Relaxed structures from a DFT study of a Si dangling bond (backed by two Ge and one O) near the interface of HfO2/SiO2 on Si0.75Ge0.25(001) strained to Si

They can include metastable forms and reference structures, such as a clean host or a free molecule. Learned potentials proposed many of the starting structures, and made any amorphous part.

A reaction's end (Ge22H6Hf33NO130Si100, net moment 1 μB), relaxed in r2SCAN:
292
Lattice="10.8885 0 0 0 10.8885 0 1.0626 -0.3853 38.1647" pbc="T T T"
O 2.779 2.792 0.051
O 8.281 8.128 0.119
Si 4.02 3.847 0.21
Si 9.467 9.243 0.203
Si 4.048 9.362 0.24
Si 1.568 1.737 0.314
Si 1.959 7.012 0.307
Si 7.643 1.828 0.434
Si 7.19 6.956 0.393
Si 9.217 3.617 0.463
H 5.281 1.34 0.56
Ge 2.805 0.033 1.516
Si 5.596 2.586 1.459
Si 0.207 8.09 1.509
Si 8.516 0.038 1.631
Si 3.058 5.479 1.645
Ge 5.553 8.149 1.605
Ge 8.267 5.355 1.732
Ge 0.071 2.734 1.785
Si 1.498 9.493 2.949
Ge 6.978 9.605 2.937
Si 4.216 1.358 2.977
Ge 1.548 4.195 3.013
Si 9.759 6.765 2.973
Si 6.892 4.01 3.106
Si 4.325 6.778 3.105
Si 9.757 1.268 3.179
Ge 8.358 8.154 4.339
Si 5.578 0.022 4.365
Ge 2.893 2.724 4.399
Si 8.327 2.677 4.425
Si 0.171 5.487 4.432
Si 2.893 8.175 4.356
Si 5.637 5.42 4.487
Si 0.247 10.811 4.464
Si 6.947 1.34 5.748
Si 1.542 6.835 5.747
Si 1.553 1.338 5.817
Si 4.242 4.09 5.794
Si 9.708 4.071 5.775
Si 7.012 6.8 5.807
Si 4.26 9.523 5.762
Si 9.714 9.499 5.766
Ge 8.331 -0.019 7.132
Ge 5.592 2.694 7.145
Si 2.945 0.018 7.165
Si 11.065 2.708 7.163
Ge 2.882 5.467 7.159
Si 8.385 5.453 7.161
Ge 11.044 8.128 7.162
Si 5.63 8.165 7.156
Si 9.705 1.349 8.528
Si 1.521 4.083 8.542
Ge 6.977 4.101 8.536
Si 4.29 6.802 8.544
Ge 1.544 9.545 8.538
Si 4.271 1.348 8.584
Si 9.701 6.777 8.592
Si 6.985 9.508 8.553
Si 5.67 0.004 9.928
Si 11.013 -0.018 9.907
Ge 8.333 2.682 9.949
Si 2.926 2.772 9.896
Si 5.608 5.448 9.939
Si 11.073 5.426 9.944
Si 8.338 8.161 9.937
Ge 2.937 8.157 9.954
Si 1.53 1.375 11.129
Si 9.681 4.093 11.282
Si 1.539 6.785 11.324
Si 6.963 6.808 11.284
Si 4.35 9.542 11.285
Si 9.673 9.522 11.348
Si 6.978 1.321 11.393
Si 4.287 4.092 11.353
Ge 2.936 0.087 12.505
Ge 11.036 2.638 12.544
Si 2.955 5.512 12.7
Ge 8.312 5.454 12.691
Ge 5.66 8.169 12.745
Si 11.074 8.16 12.678
Si 8.316 -0.045 12.795
Si 5.638 2.71 12.76
Ge 1.543 4.051 13.883
Si 1.625 9.575 13.874
Si 4.266 1.309 14.075
Si 9.748 1.297 14.064
Si 9.723 6.827 14.075
Si 6.964 4.08 14.159
Si 4.216 6.888 14.183
Ge 7.014 9.502 14.347
Si 2.622 2.482 15.229
Si 10.9 5.191 15.231
Si 0.526 0.156 15.3
Si 8.692 2.947 15.319
Si 5.82 5.737 15.445
Si 3.238 8.746 15.35
Si 5.033 10.395 15.399
Si 8.234 7.811 15.624
O 1.549 1.356 15.744
O 9.797 4.08 15.799
O 7.044 6.728 15.886
H 0.781 5.802 16.335
O 3.057 3.284 16.573
O 8.159 2.172 16.658
O 11.169 10.224 16.707
H 5.27 -0.061 16.807
O 2.454 8.625 16.822
O 5.097 5.389 16.866
O 8.883 8.052 17.119
Si 1.258 9.341 17.678
O 6.466 3.536 18.046
Si 2.586 3.358 18.117
Si 7.848 2.698 18.157
O 1.06 3.951 18.226
O 10.02 5.885 18.155
Si 5.303 4.635 18.272
Si 9.772 7.474 18.357
O 11.203 8.227 18.379
O 9.219 3.442 18.65
O 2.679 1.878 18.736
O 3.817 4.198 18.792
Si 10.495 4.465 18.801
O 1.947 10.242 18.833
O 7.438 1.482 19.115
O 5.938 5.564 19.44
Si 2.058 0.735 19.676
O 8.991 7.716 19.787
O 0.558 1.261 20.041
O 6.661 10.053 20.133
Si 7.525 0.529 20.403
O 10.725 4.714 20.372
O 9.121 0.24 20.588
O 2.92 0.549 21.025
Si 6.385 5.173 20.951
Si 10.382 1.015 21.205
O 7.83 4.516 21.22
Si 9.194 7.974 21.379
Hf 5.997 8.782 21.464
O 5.284 4.139 21.582
O 6.384 6.644 21.658
O 10.367 8.935 21.731
O 7.07 1.196 21.795
O 3.25 5.738 21.81
Hf 9.713 4.445 21.978
O 4.144 8.212 22.027
O 10.025 2.399 22.05
O 9.322 6.563 22.233
O 7.856 8.555 22.209
O 2.853 3.121 22.312
Si 3.888 4.346 22.337
O 1.546 7.676 22.299
O 11.037 0.262 22.486
Si 3.011 7.166 22.516
O 5.387 10.261 22.725
Hf 3.148 1.013 22.933
O 11.291 4.794 23.291
Hf 0.691 9.216 23.271
O 2.582 9.936 23.438
Hf 7.58 6.62 23.482
Hf 6.577 0.83 23.684
O 4.903 1.94 23.731
O 1.59 1.793 23.878
O 3.839 4.581 23.995
O 6.468 4.99 23.963
Hf 10.434 1.52 24.107
O 8.858 4.846 24.099
O 8.407 1.962 24.154
O 3.345 7.188 24.192
O 5.877 7.598 24.185
Hf 1.845 3.808 24.317
Hf 4.436 9.175 24.274
O 11.461 7.811 24.807
Hf 10.43 6.016 24.876
O 8.73 7.437 24.933
O 10.636 10.582 24.881
O 6.22 10.127 25.04
Hf 5.038 5.904 25.128
O 3.718 0.316 25.204
Hf 7.501 3.588 25.156
O 11.001 3.053 25.404
O 1.38 5.462 25.609
O 6.58 1.652 25.693
Hf 4.542 2.18 25.866
O 2.717 2.992 26.044
O 5.587 3.993 26.076
Hf 2.155 7.298 26.154
O 3.716 8.752 26.177
O 6.7 6.254 26.465
O 3.76 6.005 26.652
O 8.602 9.752 26.668
O 9.792 5.979 26.751
Hf 6.817 -0.265 26.905
Hf 8.299 7.569 26.928
Hf 10.523 10.398 26.934
O 1.458 0.755 26.994
O 7.997 3.74 27.047
O 1.284 9.101 27.014
Hf 3.022 10.453 27.051
O 9.927 1.432 27.177
Hf 0.944 2.696 27.302
O 4.693 0.87 27.498
O 6.497 8.796 27.706
Hf 6.511 4.899 28.034
O 1.943 6.882 28.215
O 9.977 7.931 28.161
O 7.27 1.114 28.336
O 10.394 3.896 28.34
Hf 8.88 2.479 28.515
O 2.246 3.776 28.462
O 4.908 3.648 28.599
Hf 3.382 5.456 28.636
O 8.027 6.154 28.688
Hf 9.961 5.84 28.89
O 5.228 6.371 28.991
O 2.779 9.696 29.012
O 10.625 10.317 29.019
Hf 0.838 8.495 29.122
Hf 5.602 1.861 29.347
O 0.937 1.851 29.485
O 7.302 3.453 29.544
Hf 5.769 8.308 29.54
O 5.414 10.462 29.804
O 3.736 1.485 30.043
Hf 2.369 2.953 30.34
O 11.071 6.924 30.258
O 9.289 1.871 30.411
O 2.919 5.096 30.525
O 7.388 8.181 30.514
Hf 10.908 0.477 30.721
Hf 3.611 10.337 30.668
O 9.542 4.662 30.86
O 4.413 8.452 31.046
O 0.93 9.347 31.03
O 5.855 2.487 31.38
Hf 7.934 3.233 31.529
O 1.95 0.84 31.742
O 1.061 3.679 31.78
Si 10.585 4.5 32.074
Si 7.716 8.385 32.082
O 3.507 3.361 32.219
O 7.073 4.915 32.207
Hf 11.172 7.859 32.288
O 9.887 0.073 32.41
O 2.4 7.199 32.41
O 9.179 7.829 32.35
O 7.465 9.934 32.451
Hf 2.522 5.17 32.601
Si 4.836 2.576 32.656
O 7.813 1.691 32.757
O 11.242 5.803 32.754
O 3.206 9.817 32.85
O 6.507 7.575 32.903
Si 8.414 0.231 33.048
O 4.264 1.092 33.023
Si 2.747 0.457 33.132
O 4.726 5.926 33.09
Hf 4.053 7.938 33.13
O 9.762 3.586 33.172
Si 6.376 5.922 33.227
O 5.453 3.283 33.993
O 11.196 8.704 34.084
O 1.915 0.762 34.444
O 2.429 5.156 34.564
O 7.19 5.813 34.638
O 8.272 0.063 34.675
Si 9.995 3.447 34.83
O 3.397 7.565 34.97
O 11.509 2.876 35.178
O 8.778 2.543 35.347
O 9.663 4.924 35.38
O 9.24 7.469 35.389
O 3.494 2.495 35.463
Si 5.116 2.778 35.522
Si 10.752 8.116 35.513
Si 1.949 1.943 35.566
Si 8.492 6.044 35.594
Si 2.421 6.403 35.594
Si 7.849 1.256 35.677
O 6.222 1.556 35.687
O 11.8 6.937 35.864
H 5.716 -0.347 36.716
H 6.759 9.252 36.7
O 5.42 3.781 36.768
O 10.813 9.177 36.773
O 1.823 1.259 37.028
N 5.851 9.581 36.994
O 2.818 5.824 37.064
O 7.878 5.947 37.094
O 8.277 0.794 37.152
H 10.805 3.705 37.332
O 3.959 7.883 38.022

A reaction's end (Ge22H6Hf33NO130Si100, net moment 1 μB), relaxed in r2SCAN:
292
Lattice="10.8885 0 0 0 10.8885 0 1.0626 -0.3853 38.1647" pbc="T T T"
O 8.368 8.029 0.139
Si 4.008 3.674 0.209
Si 9.5 9.2 0.233
Si 2.005 6.987 0.312
Si 7.257 6.877 0.412
Si 4.115 9.322 0.365
Si 7.536 1.752 0.471
Si 9.224 3.466 0.497
Si 0.274 8.069 1.535
Si 5.699 2.678 1.615
Si 3.041 5.347 1.604
Si 8.49 10.846 1.63
Ge 0.165 2.517 1.721
Ge 5.623 8.04 1.663
Ge 8.365 5.277 1.752
Ge 3.014 10.783 1.846
Ge 1.578 4.036 2.98
Si 9.848 6.7 2.983
Ge 7.039 9.496 2.992
Si 4.418 1.308 3.069
Si 6.947 3.994 3.141
Si 4.337 6.644 3.092
Si 1.55 9.388 3.066
Si 9.785 1.159 3.168
Ge 2.977 2.648 4.41
Si 8.384 2.606 4.426
Si 0.236 5.369 4.423
Si 2.948 8.039 4.409
Ge 8.441 8.062 4.374
Si 5.673 5.362 4.526
Si 0.272 10.736 4.508
Si 5.699 10.813 4.454
Si 1.616 1.266 5.824
Si 7.054 1.26 5.803
Si 4.3 4.01 5.829
Si 9.763 3.989 5.787
Si 1.602 6.699 5.78
Si 7.064 6.731 5.831
Si 4.316 9.428 5.789
Si 9.771 9.411 5.815
Si 2.995 -0.067 7.179
Si 0.242 2.636 7.178
Ge 5.658 2.61 7.166
Ge 2.947 5.371 7.21
Si 8.436 5.372 7.177
Ge 0.22 8.024 7.181
Si 5.693 8.093 7.19
Ge 8.414 10.788 7.191
Si 4.324 1.268 8.598
Si 9.785 1.279 8.562
Si 1.573 4 8.579
Ge 7.032 4.025 8.558
Si 4.351 6.727 8.575
Si 9.75 6.697 8.612
Si 7.04 9.439 8.588
Ge 1.599 9.459 8.553
Si 11.081 -0.097 9.934
Si 2.983 2.691 9.922
Si 5.721 -0.063 9.951
Ge 8.392 2.611 9.969
Si 5.669 5.374 9.965
Si 11.124 5.354 9.968
Ge 2.995 8.087 9.977
Si 8.395 8.088 9.962
Si 1.592 1.297 11.159
Si 9.73 4.025 11.305
Si 1.59 6.719 11.341
Si 7.017 6.739 11.307
Si 4.401 9.479 11.306
Si 7.03 1.257 11.412
Si 4.341 4.022 11.374
Si 9.728 9.454 11.37
Ge 2.996 0.021 12.541
Ge 11.086 2.568 12.557
Si 3.007 5.449 12.713
Ge 8.366 5.39 12.713
Si 11.13 8.096 12.7
Si 8.367 -0.108 12.811
Si 5.693 2.646 12.782
Ge 5.71 8.108 12.757
Ge 1.588 3.991 13.889
Si 1.671 9.515 13.9
Si 9.791 1.241 14.083
Si 4.321 1.254 14.106
Si 9.773 6.77 14.094
Si 7.008 4.027 14.179
Si 4.258 6.84 14.193
Ge 7.056 9.444 14.355
Si 2.666 2.433 15.243
Si 10.952 5.134 15.244
Si 0.571 0.106 15.315
Si 8.738 2.898 15.334
Si 3.283 8.696 15.381
Si 5.085 10.337 15.425
Si 5.861 5.694 15.451
Si 8.275 7.763 15.628
O 1.597 1.303 15.757
O 9.851 4.024 15.813
O 7.094 6.672 15.902
H 0.84 5.742 16.345
O 3.078 3.258 16.58
O 8.196 2.137 16.676
O 11.209 10.18 16.722
H 5.337 -0.131 16.834
O 5.104 5.371 16.861
O 2.503 8.591 16.856
O 8.922 8.037 17.117
Si 1.297 9.306 17.701
O 6.5 3.545 18.025
Si 2.607 3.336 18.124
O 10.037 5.865 18.144
Si 7.869 2.691 18.16
O 1.083 3.933 18.241
Si 5.321 4.624 18.268
Si 9.8 7.454 18.359
O 11.24 8.191 18.396
O 2.695 1.854 18.736
O 9.241 3.427 18.665
O 3.841 4.174 18.795
Si 10.515 4.454 18.806
O 1.966 10.219 18.858
O 7.425 1.492 19.122
O 5.946 5.564 19.43
Si 2.064 0.724 19.684
O 9.009 7.709 19.78
O 0.562 1.258 20.031
O 6.655 10.067 20.135
Si 7.521 0.54 20.407
O 10.736 4.728 20.373
O 9.119 0.258 20.582
Si 6.378 5.195 20.949
O 2.918 0.56 21.04
Si 10.381 1.035 21.196
O 7.824 4.543 21.225
Si 9.198 7.994 21.368
Hf 5.985 8.806 21.471
O 5.275 4.166 21.582
O 6.372 6.671 21.643
O 10.363 8.968 21.717
O 7.072 1.211 21.797
O 3.241 5.769 21.805
O 10.021 2.423 22.034
Hf 9.709 4.47 21.972
O 4.124 8.246 22.001
O 9.328 6.59 22.231
O 7.856 8.573 22.192
O 2.841 3.152 22.307
Si 3.877 4.376 22.333
O 1.531 7.703 22.299
O 11.032 0.292 22.483
Si 2.999 7.2 22.506
O 5.376 10.294 22.726
Hf 3.138 1.049 22.942
O 11.28 4.829 23.284
Hf 0.68 9.251 23.264
O 2.571 9.965 23.441
Hf 7.575 6.656 23.467
Hf 6.566 0.866 23.684
O 4.897 1.983 23.722
O 1.576 1.831 23.877
O 3.826 4.615 23.991
O 6.454 5.033 23.953
Hf 10.421 1.558 24.098
O 8.395 2.005 24.144
O 8.847 4.885 24.092
O 3.337 7.228 24.182
O 5.865 7.645 24.153
Hf 1.83 3.848 24.313
Hf 4.423 9.216 24.272
O 11.448 7.857 24.804
Hf 10.417 6.062 24.862
O 8.715 7.486 24.914
O 10.615 10.622 24.875
O 6.198 10.172 25.045
Hf 7.488 3.632 25.142
Hf 5.022 5.953 25.111
O 3.699 0.37 25.191
O 10.984 3.095 25.393
O 1.365 5.508 25.6
O 6.568 1.7 25.689
Hf 4.529 2.236 25.854
O 2.702 3.039 26.041
O 5.575 4.046 26.064
Hf 2.139 7.346 26.149
O 3.699 8.801 26.171
O 6.675 6.321 26.445
O 3.746 6.054 26.641
O 9.775 6.039 26.732
O 8.578 9.81 26.657
Hf 6.796 -0.205 26.907
Hf 8.28 7.63 26.909
Hf 10.5 10.448 26.927
O 1.434 0.805 26.979
O 7.982 3.804 27.031
O 1.27 9.155 27.006
Hf 3 10.509 27.037
O 9.903 1.483 27.174
Hf 0.924 2.748 27.294
O 4.673 0.931 27.487
O 6.474 8.856 27.702
Hf 6.494 4.966 28.013
O 9.966 8 28.136
O 1.924 6.936 28.208
O 7.25 1.18 28.333
O 10.379 3.959 28.315
Hf 8.862 2.548 28.504
O 2.224 3.834 28.455
O 4.885 3.719 28.578
Hf 3.367 5.509 28.625
O 8.009 6.227 28.656
Hf 9.944 5.907 28.868
O 5.207 6.434 28.982
O 2.758 9.764 29.005
O 10.602 10.376 29.012
Hf 0.822 8.559 29.115
Hf 5.578 1.936 29.33
O 0.913 1.91 29.461
O 7.277 3.524 29.523
Hf 5.737 8.371 29.53
O 5.391 10.53 29.795
O 3.714 1.559 30.028
O 11.045 6.997 30.248
Hf 2.335 3.013 30.332
O 9.271 1.953 30.402
O 2.9 5.154 30.517
O 7.356 8.23 30.501
Hf 10.881 0.546 30.705
Hf 3.591 10.413 30.657
O 9.5 4.766 30.786
O 4.379 8.526 31.042
O 0.903 9.417 31.025
O 5.816 2.591 31.356
Hf 7.894 3.313 31.517
O 1.927 0.92 31.718
O 0.999 3.755 31.741
Si 10.529 4.594 32.008
Si 7.678 8.451 32.068
O 3.452 3.426 32.232
O 7.047 5.006 32.202
O 9.14 7.898 32.348
Hf 11.132 7.94 32.285
O 9.857 0.135 32.388
O 2.352 7.275 32.402
O 7.429 10.004 32.418
Si 4.807 2.663 32.638
Hf 2.465 5.245 32.578
O 7.77 1.748 32.724
O 11.193 5.871 32.73
O 6.465 7.655 32.895
O 3.166 9.9 32.853
Si 8.38 0.294 33.019
O 4.251 1.166 32.99
Si 2.724 0.549 33.113
O 9.629 3.695 33.067
O 4.682 6.007 33.066
Hf 4.009 8.013 33.117
Si 6.329 6.003 33.217
O 5.464 3.371 33.958
O 11.152 8.753 34.098
O 1.889 0.913 34.411
O 2.42 5.233 34.541
O 8.257 0.113 34.646
Si 9.903 3.548 34.719
O 7.103 5.912 34.654
O 11.464 3.093 34.905
O 3.357 7.65 34.966
O 8.768 2.581 35.305
O 9.576 5.004 35.299
Si 1.89 2.216 35.396
O 3.48 2.642 35.355
O 9.187 7.54 35.417
Si 5.108 2.835 35.475
Si 10.716 8.152 35.525
Si 7.818 1.303 35.643
O 6.192 1.593 35.606
Si 8.424 6.117 35.589
Si 2.398 6.47 35.581
O 11.762 6.961 35.851
O 5.41 3.74 36.799
O 10.81 9.187 36.806
H 6.802 9.39 36.833
H 5.694 -0.262 36.928
O 1.611 1.832 36.915
O 2.821 5.878 37.037
O 8.176 0.838 37.137
O 7.869 5.944 37.104
N 5.898 9.672 37.181
H 10.646 3.579 37.317
H 2.736 -0.148 37.68
Si 2.562 1.249 38.144
O 3.999 2.054 38.132
O 4.04 7.852 38.086

A reaction's end (Ge22H6Hf33NO130Si100, net moment 1 μB), relaxed in r2SCAN:
292
Lattice="10.8885 0 0 0 10.8885 0 1.0626 -0.3853 38.1647" pbc="T T T"
O 2.854 2.747 0.029
O 8.287 8.157 0.08
Si 4.05 3.856 0.231
Si 9.477 9.27 0.206
Si 1.587 1.765 0.325
Si 1.975 7.029 0.333
Si 7.228 6.967 0.402
Si 7.502 1.795 0.506
Si 9.134 3.543 0.492
Si 4.026 9.328 0.483
Si 0.228 8.125 1.5
Ge 2.798 0.096 1.575
Si 8.529 0.052 1.625
Si 5.679 2.777 1.596
Si 3.069 5.486 1.646
Ge 8.308 5.375 1.726
Ge 5.638 8.135 1.684
Ge 0.065 2.747 1.766
Si 4.308 1.39 2.947
Ge 1.556 4.199 3.007
Si 9.803 6.778 2.964
Si 1.507 9.502 2.976
Ge 7.048 9.623 2.987
Si 6.909 4.088 3.128
Si 4.32 6.785 3.131
Si 9.768 1.284 3.175
Ge 8.413 8.148 4.349
Si 5.615 0.041 4.368
Ge 2.935 2.731 4.359
Si 8.342 2.706 4.386
Si 0.196 5.5 4.43
Si 2.907 8.194 4.355
Si 5.653 5.471 4.505
Si 0.264 10.841 4.455
Si 6.982 1.372 5.736
Si 1.564 6.85 5.744
Si 1.59 1.359 5.796
Si 4.263 4.104 5.778
Si 9.722 4.082 5.76
Si 7.039 6.828 5.816
Si 4.281 9.542 5.754
Si 9.751 9.515 5.765
Si 2.967 0.039 7.15
Ge 8.359 0.001 7.114
Si 0.205 2.725 7.136
Ge 5.615 2.712 7.128
Ge 2.907 5.479 7.144
Si 5.654 8.189 7.146
Si 8.41 5.468 7.15
Ge 11.072 8.143 7.159
Si 9.735 1.366 8.507
Si 1.54 4.1 8.525
Ge 6.999 4.118 8.524
Si 4.315 6.817 8.528
Si 7.007 9.534 8.539
Ge 1.572 9.564 8.529
Si 4.294 1.367 8.568
Si 9.722 6.793 8.581
Si 5.692 0.026 9.913
Si 11.035 0 9.891
Ge 8.358 2.696 9.929
Si 2.946 2.789 9.878
Si 11.095 5.443 9.929
Si 5.63 5.467 9.925
Ge 2.963 8.17 9.94
Si 8.358 8.18 9.92
Si 1.551 1.393 11.114
Si 4.306 4.109 11.337
Si 9.702 4.109 11.267
Si 1.56 6.801 11.309
Si 6.983 6.827 11.269
Si 9.693 9.54 11.332
Si 4.374 9.558 11.27
Si 7.001 1.34 11.378
Ge 2.956 0.103 12.49
Ge 11.055 2.655 12.53
Si 5.658 2.727 12.743
Si 2.974 5.527 12.687
Ge 8.333 5.472 12.674
Ge 5.681 8.185 12.733
Si 11.093 8.176 12.663
Si 8.335 -0.028 12.781
Ge 1.561 4.067 13.873
Si 1.642 9.591 13.859
Si 4.285 1.326 14.06
Si 9.766 1.315 14.051
Si 6.982 4.098 14.143
Si 9.741 6.844 14.064
Si 4.234 6.904 14.171
Ge 7.032 9.519 14.335
Si 2.638 2.495 15.217
Si 10.914 5.206 15.219
Si 0.543 0.171 15.284
Si 8.708 2.965 15.305
Si 3.254 8.762 15.337
Si 5.839 5.751 15.432
Si 5.049 10.411 15.385
Si 8.249 7.828 15.612
O 1.568 1.368 15.737
O 9.813 4.097 15.795
O 7.06 6.744 15.882
H 0.79 5.816 16.328
O 8.168 2.193 16.647
O 3.067 3.292 16.569
O 11.181 10.239 16.694
H 5.284 -0.046 16.795
O 2.468 8.639 16.812
O 5.12 5.395 16.858
O 8.893 8.066 17.116
Si 1.269 9.354 17.662
Si 7.858 2.706 18.147
Si 2.593 3.372 18.109
O 6.47 3.535 18.06
O 1.067 3.964 18.226
O 10.03 5.901 18.16
Si 5.311 4.644 18.263
Si 9.783 7.491 18.35
O 11.214 8.245 18.374
O 9.224 3.456 18.649
O 2.682 1.897 18.743
O 3.823 4.214 18.785
Si 10.501 4.477 18.795
O 1.955 10.256 18.823
O 7.463 1.483 19.106
O 5.941 5.57 19.44
Si 2.058 0.746 19.667
O 9.004 7.73 19.787
O 11.444 1.264 20.037
O 6.662 10.062 20.133
Si 7.528 0.538 20.399
O 10.725 4.718 20.372
O 9.119 0.24 20.61
O 2.915 0.557 21.023
Si 6.378 5.175 20.95
Si 10.387 1.019 21.207
O 7.823 4.522 21.233
Si 9.191 7.978 21.38
Hf 5.993 8.784 21.453
O 5.277 4.142 21.585
O 6.371 6.644 21.665
O 7.06 1.21 21.787
O 3.245 5.744 21.819
O 10.354 8.943 21.756
Hf 9.712 4.451 21.972
O 10.027 2.403 22.055
O 4.145 8.217 22.052
O 9.318 6.566 22.235
O 7.845 8.553 22.205
O 2.841 3.129 22.316
Si 3.882 4.349 22.34
O 1.544 7.684 22.308
O 11.051 0.271 22.488
Si 3.006 7.169 22.528
O 5.393 10.258 22.722
Hf 3.134 1.02 22.928
O 11.284 4.801 23.299
Hf 0.689 9.222 23.28
O 2.582 9.943 23.444
Hf 7.572 6.616 23.48
Hf 6.57 0.838 23.673
O 4.89 1.938 23.728
O 1.586 1.803 23.891
O 3.835 4.58 24.002
O 6.461 4.988 23.976
Hf 10.429 1.529 24.104
O 8.852 4.849 24.106
O 8.401 1.966 24.157
O 3.337 7.187 24.204
O 5.873 7.594 24.201
Hf 1.839 3.816 24.323
Hf 4.436 9.175 24.272
O 11.455 7.816 24.817
Hf 10.422 6.019 24.881
O 8.72 7.436 24.937
O 10.63 10.592 24.887
O 6.214 10.134 25.037
Hf 5.03 5.905 25.139
O 3.709 0.322 25.216
Hf 7.498 3.591 25.164
O 10.99 3.059 25.411
O 1.37 5.466 25.62
O 6.571 1.657 25.691
Hf 4.531 2.183 25.863
O 2.708 3 26.054
O 5.581 3.995 26.09
Hf 2.148 7.302 26.163
O 3.707 8.757 26.18
O 6.691 6.258 26.48
O 3.751 6.005 26.666
O 8.599 9.754 26.672
O 9.78 5.981 26.759
Hf 6.818 -0.254 26.896
Hf 8.292 7.569 26.928
Hf 10.518 10.407 26.939
O 1.449 0.762 27.008
O 1.273 9.106 27.023
O 7.988 3.74 27.06
Hf 3.016 10.46 27.052
O 9.918 1.438 27.188
Hf 0.931 2.702 27.304
O 4.682 0.884 27.506
O 6.484 8.808 27.7
Hf 6.501 4.901 28.043
O 1.934 6.887 28.227
O 9.966 7.928 28.173
O 7.257 1.12 28.338
O 10.381 3.898 28.355
Hf 8.869 2.48 28.529
O 2.23 3.775 28.477
O 4.894 3.662 28.616
Hf 3.37 5.455 28.649
O 8.015 6.156 28.703
Hf 9.947 5.84 28.899
O 5.215 6.378 29.001
O 2.76 9.707 29.02
O 10.609 10.319 29.028
Hf 0.822 8.495 29.13
Hf 5.589 1.869 29.349
O 0.91 1.851 29.511
Hf 5.76 8.318 29.525
O 7.289 3.451 29.556
O 5.401 10.471 29.811
O 3.72 1.494 30.048
O 11.056 6.919 30.269
O 9.26 1.858 30.428
Hf 2.346 2.952 30.355
O 2.895 5.096 30.541
O 7.374 8.205 30.511
Hf 10.885 0.472 30.739
Hf 3.598 10.353 30.665
O 9.53 4.642 30.893
O 4.391 8.45 31.026
O 0.901 9.342 31.043
O 5.842 2.487 31.392
Hf 7.919 3.223 31.544
O 1.942 0.833 31.752
O 1.044 3.664 31.816
Si 10.563 4.481 32.114
Si 7.7 8.395 32.08
O 3.492 3.358 32.233
O 7.074 4.915 32.219
Hf 11.147 7.849 32.294
O 9.867 0.084 32.44
O 2.375 7.19 32.42
O 9.155 7.825 32.353
O 7.448 9.938 32.472
Hf 2.495 5.156 32.615
Si 4.827 2.58 32.67
O 7.79 1.694 32.795
O 11.222 5.79 32.782
O 6.486 7.582 32.895
O 3.214 9.816 32.85
O 4.258 1.095 33.041
Si 8.393 0.235 33.08
Si 2.742 0.454 33.139
O 4.724 5.922 33.074
Hf 4.05 7.922 33.065
O 9.74 3.568 33.216
Si 6.372 5.924 33.229
O 5.445 3.292 34.005
O 11.179 8.729 34.072
O 1.918 0.757 34.458
O 2.478 5.21 34.574
O 7.185 5.844 34.643
O 8.223 0.047 34.709
Si 9.968 3.421 34.878
O 3.489 7.623 34.985
O 11.496 2.867 35.195
O 8.77 2.495 35.42
O 9.63 4.901 35.416
O 9.267 7.459 35.387
O 3.469 2.534 35.46
Si 5.093 2.791 35.534
Si 10.767 8.14 35.512
Si 1.941 1.942 35.578
Si 8.488 6.052 35.609
Si 2.48 6.462 35.596
Si 7.792 1.236 35.721
O 6.152 1.518 35.678
O 11.855 6.991 35.838
H 5.218 8.956 36.266
H 5.673 10.489 36.734
O 5.447 3.78 36.775
O 10.821 9.203 36.765
H 6.762 9.269 36.802
N 5.775 9.492 36.939
O 1.855 1.246 37.033
O 2.861 5.879 37.064
O 7.849 5.996 37.099
O 8.068 0.728 37.221
H 10.696 3.605 37.34
O 4.018 7.892 38.028
